Relaxed structures from a DFT study of one He atom in amorphous Nb2O5

They can include metastable forms, forms that only their symmetry keeps from distorting, and reference structures, such as a clean host or a free molecule. Many lattices were held, and may come from another functional. Learned potentials proposed many of the starting structures, and made any amorphous part.

A cell of the film with one added He (1 He, 30 Nb and 75 O atoms), relaxed in r2SCAN+rVV10:
106
Lattice="11.3899 -0.5111 0.0413 -0.4884 11.5831 0.5263 0.0426 0.534 10.9137" pbc="T T T"
O 10.024 0.455 0.287
O 3.231 2.207 0.842
O 10.082 7.092 0.824
O 7.416 7.332 0.827
Nb 0.576 8.501 0.782
O 2.589 4.674 0.887
O 0.868 6.581 0.946
O 7.325 0.069 1.009
O 8.54 4.942 1.032
O -0.017 3.907 1.109
Nb 10.453 5.091 1.186
Nb 6.677 5.425 1.206
Nb 3.061 6.423 1.19
O 4.885 6.374 1.256
O 2.532 8.483 1.419
O 4.963 9.7 1.402
Nb 1.659 3.019 1.54
O 5.975 3.756 1.685
Nb 8.906 -0.158 1.833
O 8.983 9.611 1.841
O 5.487 1.185 2.312
He 8.889 3.331 2.548
O 0.157 9.074 2.544
O 0.751 1.54 2.609
Nb 5.293 10.954 2.826
O 10.545 5.331 3.035
O 9.06 1.168 3.118
O 6.767 5.865 3.134
O 2.766 6.369 3.114
O 3.292 10.695 3.142
O 2.115 3.652 3.227
O 8.766 7.628 3.349
Nb 5.536 2.816 3.363
O 7.091 10.352 3.6
O 4.617 4.388 3.943
Nb 10.231 8.579 3.923
Nb 0.373 0.752 4.249
O 7.127 2.797 4.231
O 9.925 10.451 4.165
O 4.141 1.922 4.422
Nb 2.874 5.033 4.382
Nb 7.449 6.814 4.54
O 5.856 8.2 4.629
O 9.988 3.427 4.782
O 5.011 10.723 4.8
O 1.038 10.773 4.899
Nb 8.835 1.954 5.023
Nb 10.658 5.217 5.018
Nb 2.94 10.433 4.964
O 1.091 5.391 5.081
O 10.86 7.285 5.087
O 7.65 0.322 5.242
O 8.704 5.701 5.268
O 10.349 0.844 5.429
O 1.592 1.621 5.441
O 3.204 8.695 5.521
O 8.24 8.608 5.632
Nb 6.803 10.16 5.583
O 3.783 6.185 5.74
Nb 3.356 1.736 6.169
Nb 4.822 7.747 6.163
O 3.052 3.858 6.317
O 6.508 6.582 6.317
O 3.132 11.457 6.583
O 5.324 2.252 6.661
O 8.16 2.466 6.751
O 10.659 4.958 7.015
O 5.504 9.472 6.957
O 10.43 9.2 7.239
O 7.823 10.193 7.474
Nb 3.589 5.114 7.645
Nb 8.701 8.366 7.578
O 5.487 4.564 7.737
O 1.544 9.567 7.829
Nb 6.571 2.576 7.881
O 2.094 6.413 7.866
O 8.659 6.439 7.984
O 4.709 6.913 7.995
O 3.061 1.712 8.127
O 6.778 0.613 8.242
O 0.115 0.464 8.382
Nb 6.663 6.08 8.383
Nb 9.67 4.577 8.505
O 7.729 4.223 8.595
O 7.005 8.114 8.613
Nb 1.975 8.014 8.797
O 10.254 2.725 8.851
Nb -0.092 10.155 8.863
Nb 6.399 10.338 8.853
O 3.226 4.161 9.174
O 9.42 8.859 9.339
O 5.425 2.537 9.545
O 4.631 9.9 9.51
O 0.298 8.146 9.552
Nb 11.111 1.324 9.72
Nb 3.628 2.308 9.871
O 10.391 5.295 9.973
O 6.353 5.889 10.171
O 3.158 7.753 10.231
O 1.707 10.028 10.264
O 7.478 10.239 10.32
O 1.279 2.443 10.367
O 3.802 0.43 10.497
O 10.816 9.874 10.929
Nb 3.586 10.201 11.046
Nb 8.766 9.015 11.28

A cell of the film with one added He (1 He, 30 Nb and 75 O atoms), relaxed in r2SCAN+rVV10:
106
Lattice="11.3899 -0.5111 0.0413 -0.4884 11.5831 0.5263 0.0426 0.534 10.9137" pbc="T T T"
O 10.008 0.484 0.249
O 3.281 2.199 0.791
O 2.601 4.676 0.825
O 7.422 7.271 0.834
Nb 0.539 8.452 0.779
O 10.05 7.049 0.854
O 7.291 0.091 0.965
O 0.85 6.554 0.966
O 0.001 3.906 1.118
O 8.517 4.791 1.199
Nb 6.679 5.398 1.234
Nb 3.063 6.426 1.187
Nb 10.427 5.052 1.268
O 4.88 6.379 1.28
O 2.505 8.468 1.421
O 4.929 9.717 1.375
Nb 1.711 3.02 1.469
O 5.855 3.779 1.677
Nb 8.865 -0.102 1.801
O 8.894 9.655 1.769
O 5.457 1.196 2.282
O 0.848 1.488 2.515
O 0.13 9.091 2.532
Nb 5.261 10.976 2.803
O 8.998 1.315 3.015
O 10.546 5.316 3.099
O 2.733 6.342 3.107
O 3.254 10.703 3.118
O 2.233 3.618 3.157
O 6.797 5.871 3.153
Nb 5.475 2.832 3.359
O 8.819 7.699 3.36
He -0.053 3.413 3.561
O 7.063 10.408 3.579
O 4.635 4.411 4.013
Nb 10.27 8.646 3.951
O 9.883 10.529 4.068
Nb 0.395 0.768 4.162
O 7.082 2.824 4.196
O 4.12 1.903 4.4
Nb 2.854 5.007 4.376
Nb 7.444 6.891 4.526
O 5.837 8.227 4.615
O 4.972 10.742 4.78
O 9.752 3.601 4.938
Nb 2.896 10.422 4.932
O 0.965 10.717 4.862
Nb 8.784 2.017 4.95
O 1.049 5.273 5.06
Nb 10.656 5.313 5.109
O 10.917 7.325 5.107
O 7.651 0.341 5.206
O 10.365 0.967 5.259
O 8.725 5.884 5.338
O 1.593 1.609 5.385
O 3.187 8.69 5.468
O 8.216 8.678 5.615
Nb 6.758 10.194 5.572
O 3.736 6.196 5.736
Nb 3.339 1.715 6.161
Nb 4.802 7.744 6.155
O 3.037 3.843 6.302
O 6.487 6.607 6.296
O 5.294 2.236 6.636
O 3.087 11.433 6.555
O 8.107 2.395 6.743
O 5.454 9.477 6.941
O 10.697 5.079 7.083
O 10.383 9.202 7.232
O 7.769 10.202 7.475
Nb 3.571 5.104 7.626
Nb 8.645 8.374 7.56
O 5.471 4.559 7.72
Nb 6.561 2.553 7.847
O 1.496 9.537 7.822
O 2.079 6.402 7.867
O 8.617 6.448 8.008
O 4.691 6.902 7.986
O 3.025 1.69 8.093
O 6.722 0.588 8.245
O 0.093 0.448 8.406
Nb 6.633 6.07 8.385
Nb 9.647 4.607 8.524
O 7.719 4.208 8.558
O 6.955 8.114 8.597
O 10.271 2.756 8.806
Nb 1.932 7.997 8.805
Nb -0.136 10.132 8.864
Nb 6.343 10.316 8.854
O 3.207 4.136 9.143
O 9.371 8.856 9.322
O 5.42 2.518 9.534
O 0.247 8.106 9.544
O 4.566 9.877 9.49
Nb 11.107 1.354 9.699
Nb 3.632 2.289 9.836
O 10.283 5.285 10.038
O 6.389 5.869 10.181
O 3.135 7.742 10.23
O 1.656 9.979 10.256
O 7.408 10.188 10.326
O 1.276 2.464 10.364
O 3.737 0.407 10.457
O 10.769 9.817 10.926
Nb 3.545 10.185 11.037
Nb 8.741 8.999 11.273

A cell of the film with one added He (1 He, 30 Nb and 75 O atoms), relaxed in r2SCAN+rVV10:
106
Lattice="11.7496 0.6329 -0.6674 0.645 11.8443 -0.1247 -0.666 -0.1258 11.2873" pbc="T T T"
O 1.826 1.004 0.19
Nb 10.327 3.897 0.166
O 3.14 9.542 0.242
Nb 5.343 5.587 0.382
Nb 11.43 10.805 0.44
Nb 6.351 12 0.428
O 4.511 1.605 0.548
O 11.751 6.79 0.592
O 11.191 2.205 0.668
O 8.973 5.088 0.8
O 8.006 10.636 0.9
O 3.885 4.339 0.997
Nb 8.546 8.783 1.181
O 10.524 9.318 1.221
O 4.378 6.927 1.274
O 6.574 4.9 1.512
Nb 3.022 8.242 1.463
O 7.24 7.57 1.648
O 5.401 10.935 1.623
Nb 3.639 2.714 1.822
O 1.231 10.905 1.934
O 10.331 11.959 1.939
Nb 1.031 0.919 2.028
O 11.046 4.274 2.005
O 6.769 1.036 2.117
O 1.8 2.962 2.108
O 9.596 7.285 2.318
Nb 8.141 5.885 2.362
Nb 11.636 7.616 2.375
O 1.386 8.036 2.427
Nb 8.672 11.696 2.58
O 2.989 0.71 2.702
O 3.886 9.164 2.897
O 8.37 9.795 3.23
O 4.676 2.915 3.348
Nb 4.408 10.91 3.312
O 8.945 4.899 3.73
O 0.603 1.542 3.814
O 6.752 6.255 3.784
O 0.606 5.558 3.863
Nb 0.578 3.445 3.969
O 11.474 8.695 4.046
O 5.967 10.764 4.26
O 8.589 12.043 4.492
O 2.449 3.779 4.682
O 2.941 10.88 4.689
O 11.265 4.074 4.86
Nb 7.667 9.979 5.077
Nb 4.139 3.232 5.192
Nb 9.476 4.252 5.516
O 5.234 4.76 5.494
Nb 6.239 6.365 5.538
O 7.097 8.349 5.475
O 3.61 1.376 5.605
O 8.735 2.591 5.613
O 4.651 7.396 5.747
O 5.977 2.262 5.795
Nb 11.206 9.216 5.816
O 9.511 9.902 5.869
O 8.124 5.752 6.133
Nb 7.36 1.239 6.172
O 10.561 7.375 6.26
O 0.55 10.184 6.321
Nb 2.411 10.56 6.407
O 7.154 11.24 6.504
O 2.894 8.799 6.766
O 3.637 3.273 7.206
O 10.102 4.738 7.212
O 4.261 11.035 7.227
O 1.539 0.488 7.448
Nb 3.396 1.244 7.484
Nb 9.456 6.586 7.523
Nb 4.148 7.557 7.633
O 5.91 6.487 7.688
O 7.949 1.417 7.934
O 3.258 5.854 7.867
O 8.236 7.978 7.892
He 6.439 3.775 8.207
O 5.026 0.954 8.314
O 0.398 8.388 8.264
O 5.585 8.875 8.329
Nb 6.006 10.77 8.371
O 11.112 1.892 8.653
Nb 2.981 4.221 8.826
O 10.696 7.018 9
O 7.695 11.022 9.025
O 2.404 2.176 9.064
O 8.222 5.764 9.131
Nb 7.039 7.108 9.204
O 3.09 8.095 9.22
O 1.689 10.65 9.226
Nb 0.979 0.771 9.582
O 1.44 4.713 9.746
Nb 1.456 8.848 9.739
Nb 7.883 0.985 9.798
O 4.334 4.328 10.016
O 5.217 10.978 10.111
O 8.551 2.698 10.357
O 10.934 4.516 10.37
O 5.612 6.557 10.433
O 9.833 11.793 10.529
O 7.815 8.233 10.68
O 6.392 1.128 10.806
Nb 0.088 5.661 10.864
O -0.141 9.224 11.011
O 1.364 7.101 11.116

A cell of the film with one added He (1 He, 30 Nb and 75 O atoms), relaxed in r2SCAN+rVV10:
106
Lattice="11.7496 0.6329 -0.6674 0.645 11.8443 -0.1247 -0.666 -0.1258 11.2873" pbc="T T T"
O 1.823 0.999 0.178
Nb 10.325 3.906 0.158
O 3.129 9.55 0.236
Nb 5.351 5.579 0.384
Nb 11.42 10.81 0.43
Nb 6.348 12.001 0.428
O 4.506 1.605 0.548
O 11.754 6.79 0.588
O 11.19 2.209 0.654
O 8.973 5.101 0.793
O 8.006 10.637 0.895
O 3.89 4.339 1.004
Nb 8.547 8.785 1.177
O 10.526 9.321 1.217
O 4.379 6.93 1.256
O 6.578 4.901 1.524
Nb 3.024 8.243 1.453
O 7.241 7.574 1.645
O 5.401 10.935 1.62
Nb 3.639 2.712 1.825
O 1.224 10.903 1.923
O 10.327 11.963 1.935
Nb 1.027 0.916 2.011
O 11.043 4.273 1.994
O 6.764 1.037 2.112
O 1.798 2.959 2.098
O 9.598 7.291 2.317
Nb 8.145 5.892 2.362
Nb 11.639 7.615 2.374
O 1.397 8.023 2.429
Nb 8.669 11.699 2.578
O 2.985 0.707 2.695
O 3.887 9.164 2.889
O 8.369 9.8 3.229
Nb 4.404 10.91 3.309
O 4.675 2.909 3.351
O 8.948 4.901 3.726
O 0.602 1.534 3.8
O 6.762 6.269 3.788
O 0.591 5.553 3.867
Nb 0.576 3.435 3.956
O 11.479 8.701 4.042
O 5.963 10.765 4.258
O 8.578 12.053 4.488
O 2.444 3.782 4.673
O 2.942 10.877 4.687
O 11.255 4.044 4.839
Nb 7.665 9.986 5.075
Nb 4.133 3.241 5.191
Nb 9.476 4.248 5.509
O 5.228 4.77 5.483
Nb 6.241 6.372 5.54
O 7.1 8.356 5.483
O 3.604 1.383 5.6
O 8.73 2.59 5.612
O 5.969 2.275 5.796
O 4.653 7.402 5.754
Nb 11.203 9.229 5.809
O 9.51 9.922 5.864
O 8.125 5.747 6.133
Nb 7.349 1.248 6.172
O 10.538 7.394 6.244
O 0.549 10.194 6.316
Nb 2.412 10.558 6.406
O 7.15 11.248 6.501
He 0.985 5.172 6.84
O 2.891 8.796 6.765
O 3.635 3.279 7.205
O 10.124 4.743 7.194
O 4.258 11.037 7.225
O 1.537 0.491 7.441
Nb 3.392 1.246 7.478
Nb 9.46 6.586 7.513
Nb 4.16 7.569 7.641
O 5.928 6.492 7.683
O 7.929 1.442 7.936
O 3.31 5.856 7.912
O 8.243 7.974 7.904
O 5.023 0.957 8.31
O 0.396 8.388 8.252
O 5.586 8.879 8.328
Nb 6.006 10.776 8.37
O 11.107 1.897 8.643
Nb 3.008 4.214 8.844
O 10.712 7.006 8.983
O 7.695 11.03 9.021
O 2.406 2.174 9.062
O 8.232 5.744 9.126
Nb 7.051 7.088 9.208
O 3.087 8.11 9.217
O 1.68 10.652 9.214
Nb 0.973 0.772 9.57
Nb 1.448 8.852 9.733
Nb 7.873 0.996 9.796
O 1.474 4.714 9.775
O 4.366 4.292 10.031
O 5.216 10.98 10.108
O 11.597 9.862 10.332
O 8.544 2.707 10.356
O 10.935 4.516 10.359
O 5.614 6.547 10.429
O 9.826 11.804 10.522
O 7.823 8.224 10.678
O 6.384 1.135 10.804
Nb 0.095 5.658 10.862
O 1.359 7.111 11.11

A cell of the film with one added He (1 He, 30 Nb and 75 O atoms), relaxed in r2SCAN+rVV10:
106
Lattice="11.7496 0.6329 -0.6674 0.645 11.8443 -0.1247 -0.666 -0.1258 11.2873" pbc="T T T"
O 1.827 1.004 0.179
Nb 10.326 3.9 0.163
O 3.139 9.541 0.243
Nb 5.345 5.584 0.377
Nb 11.426 10.81 0.434
Nb 6.35 11.996 0.426
O 4.509 1.6 0.542
O 11.755 6.784 0.592
O 11.191 2.206 0.661
O 8.973 5.096 0.795
O 8.008 10.638 0.897
O 3.889 4.336 0.983
Nb 8.547 8.786 1.173
O 10.527 9.321 1.216
O 4.378 6.923 1.269
O 6.575 4.901 1.51
Nb 3.026 8.24 1.465
O 7.239 7.576 1.646
O 5.402 10.931 1.619
Nb 3.638 2.713 1.813
O 1.228 10.908 1.93
O 10.327 11.963 1.938
Nb 1.034 0.92 2.015
O 11.042 4.271 2.001
O 6.764 1.036 2.115
O 1.803 2.966 2.095
O 9.596 7.292 2.31
Nb 8.14 5.893 2.356
Nb 11.635 7.617 2.373
O 1.391 8.03 2.431
Nb 8.669 11.7 2.583
O 2.992 0.708 2.694
O 3.892 9.161 2.896
O 8.371 9.801 3.23
O 4.667 2.919 3.344
Nb 4.41 10.911 3.309
O 8.952 4.915 3.724
O 0.618 1.546 3.8
O 6.751 6.256 3.78
O 0.594 5.556 3.866
Nb 0.573 3.445 3.968
O 11.47 8.693 4.045
O 5.968 10.769 4.257
O 8.587 12.053 4.496
O 2.441 3.788 4.681
O 2.941 10.872 4.684
He 10.69 1.147 4.832
O 11.255 4.053 4.853
Nb 7.669 9.98 5.077
Nb 4.129 3.236 5.187
Nb 9.466 4.263 5.512
O 5.232 4.758 5.487
Nb 6.238 6.364 5.534
O 7.097 8.351 5.474
O 3.59 1.379 5.597
O 8.685 2.624 5.613
O 4.654 7.394 5.748
O 5.951 2.255 5.794
Nb 11.206 9.204 5.818
O 9.514 9.902 5.868
O 8.126 5.76 6.13
Nb 7.341 1.245 6.173
O 10.565 7.366 6.259
O 0.565 10.158 6.331
Nb 2.421 10.551 6.405
O 7.152 11.238 6.503
O 2.903 8.79 6.768
O 3.637 3.271 7.203
O 10.106 4.737 7.207
O 4.265 11.031 7.221
O 1.539 0.48 7.442
Nb 3.393 1.243 7.477
Nb 9.46 6.582 7.528
Nb 4.151 7.551 7.636
O 5.912 6.477 7.686
O 7.93 1.436 7.934
O 3.258 5.85 7.867
O 8.239 7.973 7.894
O 5.023 0.952 8.309
O 0.4 8.375 8.268
O 5.589 8.869 8.328
Nb 6.007 10.766 8.369
O 11.107 1.882 8.643
Nb 2.988 4.216 8.826
O 10.698 7.015 9.003
O 7.695 11.025 9.021
O 2.4 2.173 9.056
O 8.221 5.752 9.125
Nb 7.04 7.098 9.2
O 3.095 8.091 9.223
O 1.691 10.644 9.223
Nb 0.975 0.765 9.572
Nb 1.458 8.843 9.74
Nb 7.877 0.991 9.796
O 1.451 4.711 9.755
O 4.349 4.322 10.006
O 5.218 10.973 10.108
O 8.547 2.701 10.357
O 10.932 4.514 10.364
O 5.611 6.56 10.43
O 9.829 11.798 10.524
O 7.819 8.227 10.675
O 6.388 1.131 10.805
Nb 0.092 5.657 10.865
O -0.141 9.229 11.008
O 1.363 7.102 11.116

A cell of the film with one added He (1 He, 30 Nb and 75 O atoms), relaxed in r2SCAN+rVV10:
106
Lattice="11.7496 0.6329 -0.6674 0.645 11.8443 -0.1247 -0.666 -0.1258 11.2873" pbc="T T T"
O 1.807 1.032 0.19
Nb 10.309 3.933 0.17
O 3.113 9.58 0.246
Nb 5.332 5.609 0.383
Nb 11.406 10.838 0.439
Nb 6.331 12.028 0.435
O 4.49 1.634 0.553
O 11.733 6.816 0.592
O 11.173 2.238 0.667
O 8.954 5.127 0.802
O 7.987 10.666 0.903
O 3.87 4.371 1.004
O 4.37 6.97 1.24
Nb 8.527 8.813 1.181
O 10.506 9.35 1.222
O 6.557 4.93 1.526
Nb 3.006 8.272 1.46
O 5.381 10.963 1.627
O 7.221 7.603 1.652
Nb 3.62 2.743 1.827
O 1.208 10.935 1.935
O 10.309 11.992 1.94
Nb 1.011 0.948 2.027
O 11.024 4.303 2.007
O 6.746 1.064 2.122
O 1.782 2.992 2.111
O 9.578 7.319 2.32
Nb 8.123 5.919 2.367
Nb 11.618 7.646 2.375
O 1.371 8.059 2.427
Nb 8.652 11.727 2.586
O 2.969 0.737 2.706
O 3.869 9.19 2.898
O 8.352 9.828 3.235
Nb 4.388 10.937 3.317
O 4.654 2.945 3.354
O 8.926 4.928 3.732
He 3.305 6.229 3.669
O 0.581 1.57 3.814
O 6.736 6.292 3.793
O 0.581 5.586 3.865
Nb 0.557 3.472 3.972
O 11.458 8.727 4.045
O 5.947 10.792 4.265
O 8.567 12.077 4.497
O 2.425 3.798 4.693
O 2.925 10.902 4.696
O 11.245 4.098 4.862
Nb 7.65 10.013 5.081
Nb 4.12 3.263 5.199
Nb 9.456 4.278 5.516
O 5.205 4.8 5.491
Nb 6.225 6.398 5.547
O 7.086 8.382 5.485
O 3.597 1.402 5.609
O 8.718 2.616 5.613
O 5.959 2.303 5.8
O 4.646 7.441 5.764
Nb 11.189 9.245 5.816
O 9.496 9.934 5.871
O 8.108 5.779 6.136
Nb 7.337 1.275 6.179
O 10.546 7.402 6.256
O 0.535 10.212 6.325
Nb 2.396 10.584 6.415
O 7.137 11.274 6.508
O 2.875 8.822 6.776
O 3.626 3.299 7.212
O 10.088 4.763 7.211
O 4.246 11.06 7.233
O 1.524 0.514 7.451
Nb 3.38 1.27 7.487
Nb 9.447 6.611 7.522
Nb 4.137 7.589 7.647
O 5.899 6.507 7.695
O 7.913 1.471 7.943
O 3.254 5.881 7.883
O 8.226 7.999 7.899
O 5.008 0.982 8.32
O 0.381 8.414 8.264
O 5.572 8.9 8.338
Nb 5.991 10.798 8.378
O 11.094 1.921 8.651
Nb 2.977 4.244 8.835
O 10.69 7.039 8.996
O 7.679 11.057 9.028
O 2.387 2.204 9.066
O 8.216 5.777 9.13
Nb 7.032 7.12 9.208
O 3.074 8.128 9.23
O 1.669 10.678 9.225
Nb 0.96 0.8 9.583
Nb 1.434 8.878 9.741
Nb 7.858 1.023 9.805
O 1.44 4.741 9.763
O 4.335 4.339 10.021
O 5.201 11.005 10.116
O 11.585 9.891 10.341
O 8.528 2.733 10.366
O 10.919 4.542 10.37
O 5.606 6.574 10.435
O 9.811 11.831 10.53
O 7.803 8.255 10.682
O 6.369 1.162 10.813
Nb 0.076 5.686 10.867
O 1.341 7.135 11.117

A cell of the film with one added He (1 He, 30 Nb and 75 O atoms), relaxed in r2SCAN+rVV10:
106
Lattice="11.1454 -0.0552 -0.0802 -0.0556 11.7971 -0.0985 -0.0822 -0.0988 11.8725" pbc="T T T"
Nb 3.682 3.131 -0.031
O 1.979 6.667 0.02
O 8.321 10.377 0.101
O 4.616 4.916 0.317
Nb 9.343 8.755 0.696
O 0.262 0.185 0.827
O 2.181 2.288 0.841
Nb 3.644 6.839 0.786
O 5.499 10.496 0.781
O 2.803 11.338 1.15
O 7.555 4.717 1.22
O 9.484 6.903 1.288
O 3.546 8.592 1.362
O 4.89 2.853 1.575
O 0.295 5.18 1.652
Nb 5.887 4.78 1.791
O 7.713 8.602 1.923
O 5.461 6.654 2.044
O 10.276 9.811 2.042
Nb 3.95 10.327 2.144
O 2.916 5.587 2.257
O 9.365 0.802 2.609
O 9.523 3.62 2.639
Nb 9.35 5.555 2.577
Nb 10.738 11.556 2.558
O 7.056 2.047 2.938
O 4.845 0.185 3.028
O 1.31 7.751 3.042
O 1.132 1.07 3.188
Nb 6.65 7.955 3.227
Nb 5.192 1.931 3.353
Nb 1.469 5.82 3.421
O 5.218 9.147 3.369
O 7.735 6.113 3.517
O 5.644 4.194 3.634
O 2.668 10.027 3.588
Nb 8.706 2.428 3.808
O 10.577 6.011 3.822
O 3.439 2.446 4.061
O 1.203 4.051 4.22
Nb 1.646 2.268 4.469
O 10.687 11.267 4.534
Nb 2.142 8.479 4.583
O 7.917 3.689 4.903
O 2.417 6.551 4.89
O 5.659 6.838 4.949
O 7.298 8.697 4.861
O 10.43 2.101 5.001
O 8.221 0.771 5.096
Nb 6.474 5.128 5.18
O 5.723 1.646 5.251
O 3.766 8.741 5.72
O 0.688 8.824 5.707
Nb 5.63 8.732 5.904
Nb 9.984 0.537 6
O 1.74 1.422 6.163
O 5.935 10.694 6.224
O 5.233 4.367 6.315
Nb 6.66 0.605 6.443
O 7.668 5.616 6.642
He 0.068 5.467 6.719
O 9.866 10.464 6.925
O 8.406 0.617 7.43
Nb 0.263 9.41 7.467
O 5.951 8.101 7.564
O 10.886 1.042 7.701
O 3.2 3.01 7.802
O 1.694 10.526 7.752
O 5.874 1.342 8.026
Nb 1.862 1.74 8.075
Nb 4.789 4.133 8.21
Nb 8.119 5.386 8.43
O 6.585 4.009 8.55
O 9.301 6.797 8.541
O 0.582 7.928 8.502
O 0.792 3.271 8.579
O 3.348 0.56 8.662
O 4.369 5.817 8.652
Nb 9.178 11.289 8.784
O 9.242 3.835 8.868
O 3.737 8.671 8.974
O 10.349 9.778 9.217
Nb 3.106 10.375 9.174
O 7.603 10.684 9.286
Nb 10.482 2.578 9.532
O 6.88 6.351 9.537
Nb 5.378 7.504 9.473
Nb 5.124 1.11 9.785
O 4.858 10.949 9.821
O 9.53 0.956 10.022
Nb 10.387 7.793 9.972
O 1.16 1.259 10.057
O 4.651 3.027 10.056
O 6.21 8.866 10.422
O 10.814 5.975 10.512
O 2.076 10.565 10.633
O 8.714 8.019 10.793
O 6.515 0.751 10.954
O 2.272 4.121 11.059
O 4.469 7.054 11.058
O 10.803 3.326 11.178
Nb 6.556 10.566 11.23
O 3.732 1.147 11.255
O 10.983 8.508 11.622
Nb 0.698 5.017 11.743
Nb 1.708 0.52 11.8

A cell of the film with one added He (1 He, 30 Nb and 75 O atoms), relaxed in r2SCAN+rVV10:
106
Lattice="11.1454 -0.0552 -0.0802 -0.0556 11.7971 -0.0985 -0.0822 -0.0988 11.8725" pbc="T T T"
Nb 3.677 3.133 -0.037
O 1.971 6.664 0.014
O 8.312 10.377 0.096
O 4.608 4.918 0.313
He 8.493 2.247 0.388
Nb 9.336 8.759 0.694
O 0.251 0.192 0.822
O 2.174 2.29 0.835
Nb 3.631 6.84 0.783
O 5.488 10.495 0.775
O 2.792 11.342 1.144
O 7.548 4.74 1.225
O 9.484 6.91 1.293
O 3.532 8.595 1.356
O 4.884 2.855 1.569
O 0.29 5.176 1.65
Nb 5.876 4.785 1.787
O 7.705 8.604 1.92
O 5.453 6.658 2.045
O 10.269 9.816 2.039
Nb 3.939 10.329 2.137
O 2.909 5.588 2.255
O 9.359 0.804 2.613
O 9.514 3.628 2.645
Nb 9.34 5.563 2.581
Nb 10.731 11.56 2.555
O 7.05 2.052 2.936
O 4.838 0.188 3.02
O 1.304 7.752 3.037
O 1.126 1.074 3.183
Nb 6.639 7.96 3.225
Nb 5.185 1.932 3.347
Nb 1.462 5.821 3.422
O 5.207 9.151 3.363
O 7.733 6.124 3.526
O 5.637 4.2 3.631
O 2.657 10.032 3.582
Nb 8.698 2.433 3.812
O 10.575 6.012 3.824
O 3.433 2.449 4.056
O 1.198 4.053 4.224
Nb 1.641 2.268 4.467
O 10.681 11.268 4.531
Nb 2.133 8.483 4.577
O 7.905 3.69 4.907
O 2.41 6.555 4.888
O 5.648 6.843 4.947
O 7.285 8.705 4.859
O 10.423 2.101 5
O 8.213 0.774 5.093
O 5.713 1.647 5.246
Nb 6.463 5.133 5.178
O 3.754 8.747 5.716
O 0.678 8.825 5.701
Nb 5.619 8.736 5.903
Nb 9.975 0.536 5.996
O 1.737 1.418 6.157
O 5.923 10.698 6.223
O 5.223 4.37 6.312
Nb 6.65 0.608 6.44
O 7.658 5.622 6.639
O 9.86 10.464 6.92
O 8.396 0.614 7.426
Nb 0.255 9.406 7.464
O 5.938 8.104 7.562
O 10.878 1.046 7.695
O 1.684 10.523 7.748
O 3.198 3.004 7.799
O 5.864 1.348 8.02
Nb 1.858 1.737 8.068
Nb 4.786 4.13 8.209
Nb 8.114 5.388 8.424
O 6.581 4.009 8.545
O 9.3 6.794 8.535
O 0.577 7.924 8.5
O 0.786 3.273 8.563
O 3.341 0.553 8.655
O 4.36 5.813 8.652
Nb 9.168 11.285 8.778
O 9.235 3.833 8.86
O 3.723 8.663 8.974
O 10.34 9.773 9.211
Nb 3.095 10.369 9.171
O 7.594 10.678 9.28
Nb 10.477 2.575 9.515
O 6.874 6.352 9.529
Nb 5.368 7.499 9.47
Nb 5.109 1.105 9.777
O 4.847 10.942 9.815
O 9.528 0.951 10.011
O 1.155 1.26 10.046
Nb 10.383 7.791 9.972
O 4.649 3.027 10.053
O 6.203 8.862 10.419
O 10.802 5.974 10.518
O 2.064 10.566 10.629
O 8.708 8.015 10.793
O 6.501 0.742 10.942
O 2.269 4.123 11.053
O 4.464 7.053 11.058
O 3.722 1.147 11.248
O 10.802 3.322 11.163
Nb 6.545 10.56 11.224
O 10.977 8.514 11.619
Nb 0.688 5.009 11.741
Nb 1.698 0.522 11.793
